Computed properties of TiP4 (C2/m)

This crystal was modelled from VP4 (C2/m; itself a constructed crystal) by replacing V by Ti.

How was it computed?
We optimised the atoms and lattice with plane-wave r2SCAN in our DFT code, keeping the symmetry. For comparison we relaxed it with PBEsol (our DFT code).

Computing times, on virtual CPUs of a shared AMD EPYC server
Method | k-points | One run
r2SCAN (our DFT code) | 13×13×8 | 74 s on 1 CPU
PBEsol (our DFT code) | 13×13×8 | 36 s on 1 CPU
rSCAN (VASP) | 13×13×8 | not given
HSE06 (our DFT code) | 11×11×7 | 44 s on 6 CPUs
HISS (our DFT code) | 11×11×7 | 50 s on 6 CPUs
PBEsol+DMFT (w2dynamics) | 10×8×10 | not given
One run is the wall time to compute the 5-atom cell from scratch, at fixed geometry with those k-points, plus any analysis of its bands, orbitals and charges, which differs between methods. DMFT's k-points and times are for primitive cells, which can have fewer atoms, and one run covers its bands and all the iterations of its loop.

The formation energy's elemental references include orthorhombic P. The plasma energy is the unscreened one, from the bands' slopes on the Fermi surface, which was sampled on a fine grid of its own, and not on the k-mesh. It is not the plasmon's energy, which is shifted by transitions between bands. Among metals that have been measured, Drude fits to optical data mostly come within 10% of such values for simple and noble metals. They are up to about 40% lower for transition metals and their compounds, and lower still for strongly correlated ones. The mean over directions is a root mean square. The resistivity is only the part that phonons cause in a perfect, ordered crystal, by the Boltzmann equation with harmonic phonons and no thermal expansion. In tests, half of 74 compounds measured 1.1 to 2 times r2SCAN's value, or 1.2 to 2.1 times PBEsol's, in part from their defects. A quarter measured more, carbides often several times as much, and a few about a third less than was computed. The mean over directions is the inverse of the mean conductivity, and is near a polycrystal's value.

What does the calculation predict?
Method | Formation energy (eV/atom) | Volume per atom (Å³) | Resistivity from phonons at 300 K (mean over directions), in μΩ cm | Drude plasma energy (mean over directions), in eV
r2SCAN | −0.457 | 17.02 | 31.3 | 3.65
PBEsol | −0.474 | 16.44 | 23.7 | 3.78

It has no band gap in r2SCAN, and the states at the Fermi level are mainly Ti d and P p. It has none in HSE06 or HISS either. Dynamical mean-field theory (PBEsol+DMFT in w2dynamics; U = 3.7 eV and J = 0.57 eV on Ti d; a static U of 2 eV on P p) describes the paramagnet at 600 K. Such results depend on U and J, and some true Mott insulators stay metals. The paramagnet is a Fermi liquid. It has a mass enhancement of 1.3 and no large unscreened d moment.

What is known of its stability?
At 0 K, r2SCAN finds no imaginary vibration in a supercell of 160 atoms.

Where are the atoms?
The crystal is monoclinic (C2/m). Its primitive cell in extended XYZ format, in Å:
5
Lattice="5.0718 -1.6649 0.0299 5.0718 1.6649 0.0299 -1.6609 0 5.0291" pbc="T T T"
P 1.77 0 1.759
P 6.713 0 3.33
P 3.949 0 1.456
P 4.534 0 3.633
Ti 0 0 0